Relaxed structures from a DFT study of these cases:
- Pt in place of one Ru atom in the top plane of the Ru(10-10) surface
- Pt in place of one Ru atom 0.7 Å below the Ru(10-10) surface
- Pt in place of one Ru atom 3.0 Å below the Ru(10-10) surface
- Pt in place of one Ru atom 4.6 Å below the Ru(10-10) surface

They can include metastable forms, forms that only their symmetry keeps from distorting, and reference structures, such as a clean host or a free molecule. Many lattices were held, and may come from another functional. Learned potentials proposed many of the starting structures, and made any amorphous part.

A slab (1 Pt and 59 Ru atoms), relaxed in rev-vdW-DF2 with the first 18 atoms held:
60
Lattice="8.127 0 0 0 8.5463 0 0 0 23.7" pbc="T T F"
Ru 1.355 1.068 5.5
Ru 4.064 1.068 5.5
Ru 6.772 1.068 5.5
Ru 1.355 5.341 5.5
Ru 4.064 5.341 5.5
Ru 6.772 5.341 5.5
Ru 0 3.205 6.282
Ru 2.709 3.205 6.282
Ru 5.418 3.205 6.282
Ru 0 7.478 6.282
Ru 2.709 7.478 6.282
Ru 5.418 7.478 6.282
Ru 0 1.068 7.846
Ru 2.709 1.068 7.846
Ru 5.418 1.068 7.846
Ru 0 5.341 7.846
Ru 2.709 5.341 7.846
Ru 5.418 5.341 7.846
Ru 1.354 3.205 8.593
Ru 4.064 3.205 8.594
Ru 6.772 3.205 8.594
Ru 1.354 7.478 8.59
Ru 4.061 7.478 8.595
Ru 6.775 7.478 8.595
Ru 1.354 1.064 10.179
Ru 4.064 1.07 10.182
Ru 6.771 1.07 10.181
Ru 1.354 5.346 10.179
Ru 4.064 5.339 10.182
Ru 6.771 5.339 10.182
Ru 0.001 3.205 10.95
Ru 2.707 3.205 10.95
Ru 5.417 7.478 10.949
Ru 5.418 3.205 10.955
Ru 2.716 7.478 10.965
Ru 8.119 7.478 10.965
Ru 2.711 1.073 12.542
Ru 5.417 1.063 12.543
Ru 8.124 1.073 12.542
Ru 2.711 5.336 12.542
Ru 5.417 5.347 12.543
Ru 8.124 5.336 12.542
Ru 1.354 3.205 13.301
Ru 4.064 3.205 13.298
Ru 6.771 3.205 13.298
Ru 1.354 7.478 13.304
Ru 4.048 7.478 13.283
Ru 6.786 7.478 13.283
Ru 1.353 1.075 14.862
Ru 4.047 1.087 14.867
Ru 6.787 1.086 14.867
Ru 1.353 5.334 14.862
Ru 4.047 5.322 14.867
Ru 6.787 5.322 14.867
Ru 0.001 3.205 15.543
Ru 2.706 3.205 15.543
Ru 5.417 3.204 15.534
Ru 0.009 7.478 15.539
Ru 2.697 7.478 15.539
Pt 5.417 7.478 15.606

A slab (1 Pt and 59 Ru atoms), relaxed in rev-vdW-DF2 with the first 18 atoms held:
60
Lattice="8.127 0 0 0 8.5463 0 0 0 23.7" pbc="T T F"
Ru 1.355 1.068 5.5
Ru 4.064 1.068 5.5
Ru 6.772 1.068 5.5
Ru 1.355 5.341 5.5
Ru 4.064 5.341 5.5
Ru 6.772 5.341 5.5
Ru 0 3.205 6.282
Ru 2.709 3.205 6.282
Ru 5.418 3.205 6.282
Ru 0 7.478 6.282
Ru 2.709 7.478 6.282
Ru 5.418 7.478 6.282
Ru 0 1.068 7.846
Ru 2.709 1.068 7.846
Ru 5.418 1.068 7.846
Ru 0 5.341 7.846
Ru 2.709 5.341 7.846
Ru 5.418 5.341 7.846
Ru 1.354 3.205 8.592
Ru 4.064 3.203 8.597
Ru 6.772 3.203 8.597
Ru 1.354 7.478 8.593
Ru 4.064 7.48 8.597
Ru 6.772 7.48 8.597
Ru 1.355 1.069 10.177
Ru 4.053 1.069 10.194
Ru 6.783 1.069 10.194
Ru 1.355 5.342 10.178
Ru 4.063 5.342 10.18
Ru 6.773 5.342 10.18
Ru 0.002 3.21 10.951
Ru 2.707 3.21 10.95
Ru 5.418 3.203 10.95
Ru 0.002 7.475 10.95
Ru 2.707 7.475 10.95
Ru 5.418 7.481 10.95
Ru 2.713 1.07 12.526
Ru 8.123 1.069 12.526
Ru 0.003 5.343 12.541
Ru 2.707 5.343 12.541
Ru 5.418 5.342 12.534
Ru 5.417 1.069 12.554
Ru 1.355 3.216 13.311
Ru 4.063 3.211 13.3
Ru 6.772 3.211 13.3
Ru 1.355 7.469 13.311
Ru 4.063 7.475 13.3
Ru 6.773 7.475 13.3
Ru 4.079 1.07 14.859
Ru 6.758 1.07 14.859
Ru 1.356 5.343 14.854
Ru 4.083 5.343 14.869
Ru 6.756 5.343 14.869
Pt 1.355 1.07 14.971
Ru 5.418 3.203 15.542
Ru 2.741 3.253 15.547
Ru 8.096 3.253 15.547
Ru 2.741 7.433 15.546
Ru 8.096 7.433 15.546
Ru 5.419 7.483 15.542

A slab (1 Pt and 59 Ru atoms), relaxed in rev-vdW-DF2 with the first 18 atoms held:
60
Lattice="8.127 0 0 0 8.5463 0 0 0 23.7" pbc="T T F"
Ru 1.355 1.068 5.5
Ru 4.064 1.068 5.5
Ru 6.772 1.068 5.5
Ru 1.355 5.341 5.5
Ru 4.064 5.341 5.5
Ru 6.772 5.341 5.5
Ru 0 3.205 6.282
Ru 2.709 3.205 6.282
Ru 5.418 3.205 6.282
Ru 0 7.478 6.282
Ru 2.709 7.478 6.282
Ru 5.418 7.478 6.282
Ru 0 1.068 7.846
Ru 2.709 1.068 7.846
Ru 5.418 1.068 7.846
Ru 0 5.341 7.846
Ru 2.709 5.341 7.846
Ru 5.418 5.341 7.846
Ru 1.358 3.208 8.592
Ru 4.063 3.206 8.596
Ru 6.769 3.208 8.592
Ru 1.358 7.475 8.592
Ru 4.064 7.477 8.596
Ru 6.769 7.475 8.592
Ru 1.358 1.069 10.166
Ru 4.063 1.069 10.18
Ru 6.769 1.069 10.166
Ru 1.359 5.342 10.177
Ru 4.063 5.342 10.183
Ru 6.768 5.342 10.176
Ru 0 3.232 10.94
Ru 0 7.452 10.941
Ru 2.71 3.207 10.957
Ru 5.417 3.207 10.957
Ru 2.71 7.477 10.957
Ru 5.417 7.477 10.957
Pt 0 1.069 12.533
Ru 0 5.342 12.544
Ru 2.712 5.342 12.544
Ru 5.415 5.342 12.544
Ru 2.733 1.069 12.555
Ru 5.393 1.069 12.555
Ru 1.37 3.232 13.32
Ru 4.063 3.214 13.313
Ru 6.756 3.232 13.32
Ru 1.369 7.452 13.32
Ru 4.063 7.469 13.313
Ru 6.756 7.452 13.32
Ru 1.369 1.069 14.891
Ru 4.064 1.069 14.867
Ru 6.759 1.069 14.892
Ru 1.358 5.342 14.868
Ru 4.063 5.342 14.878
Ru 6.769 5.342 14.868
Ru 0 3.209 15.548
Ru 0 7.475 15.548
Ru 2.704 3.204 15.555
Ru 5.423 3.204 15.555
Ru 2.703 7.48 15.555
Ru 5.423 7.48 15.555

A slab (1 Pt and 59 Ru atoms), relaxed in rev-vdW-DF2 with the first 18 atoms held:
60
Lattice="8.127 0 0 0 8.5463 0 0 0 23.7" pbc="T T F"
Ru 1.355 1.068 5.5
Ru 4.064 1.068 5.5
Ru 6.772 1.068 5.5
Ru 1.355 5.341 5.5
Ru 4.064 5.341 5.5
Ru 6.772 5.341 5.5
Ru 0 3.205 6.282
Ru 2.709 3.205 6.282
Ru 5.418 3.205 6.282
Ru 0 7.478 6.282
Ru 2.709 7.478 6.282
Ru 5.418 7.478 6.282
Ru 0 1.068 7.846
Ru 2.709 1.068 7.846
Ru 5.418 1.068 7.846
Ru 0 5.341 7.846
Ru 2.709 5.341 7.846
Ru 5.418 5.341 7.846
Ru 1.356 3.205 8.592
Ru 4.063 3.205 8.594
Ru 6.771 3.205 8.592
Ru 1.364 7.478 8.579
Ru 4.063 7.478 8.597
Ru 6.763 7.478 8.579
Ru 1.367 1.096 10.179
Ru 4.063 1.075 10.184
Ru 6.76 1.096 10.179
Ru 1.367 5.315 10.179
Ru 4.063 5.335 10.184
Ru 6.76 5.314 10.179
Ru 0 3.205 10.959
Ru 2.714 3.205 10.959
Ru 5.413 3.205 10.959
Pt 0 7.478 10.955
Ru 2.735 7.478 10.953
Ru 5.392 7.478 10.953
Ru 2.711 1.073 12.549
Ru 5.416 1.073 12.55
Ru 2.711 5.338 12.55
Ru 5.416 5.338 12.55
Ru 0 1.094 12.562
Ru 0 5.317 12.562
Ru 1.357 3.205 13.323
Ru 4.063 3.206 13.315
Ru 6.769 3.205 13.323
Ru 1.368 7.479 13.334
Ru 4.063 7.479 13.315
Ru 6.758 7.479 13.334
Ru 1.355 1.073 14.874
Ru 4.063 1.074 14.87
Ru 6.771 1.073 14.874
Ru 1.355 5.338 14.874
Ru 4.064 5.337 14.87
Ru 6.771 5.338 14.874
Ru 2.7 7.479 15.544
Ru 5.426 7.479 15.544
Ru 0 3.206 15.559
Ru 2.71 3.206 15.559
Ru 5.417 3.206 15.559
Ru 0 7.479 15.551
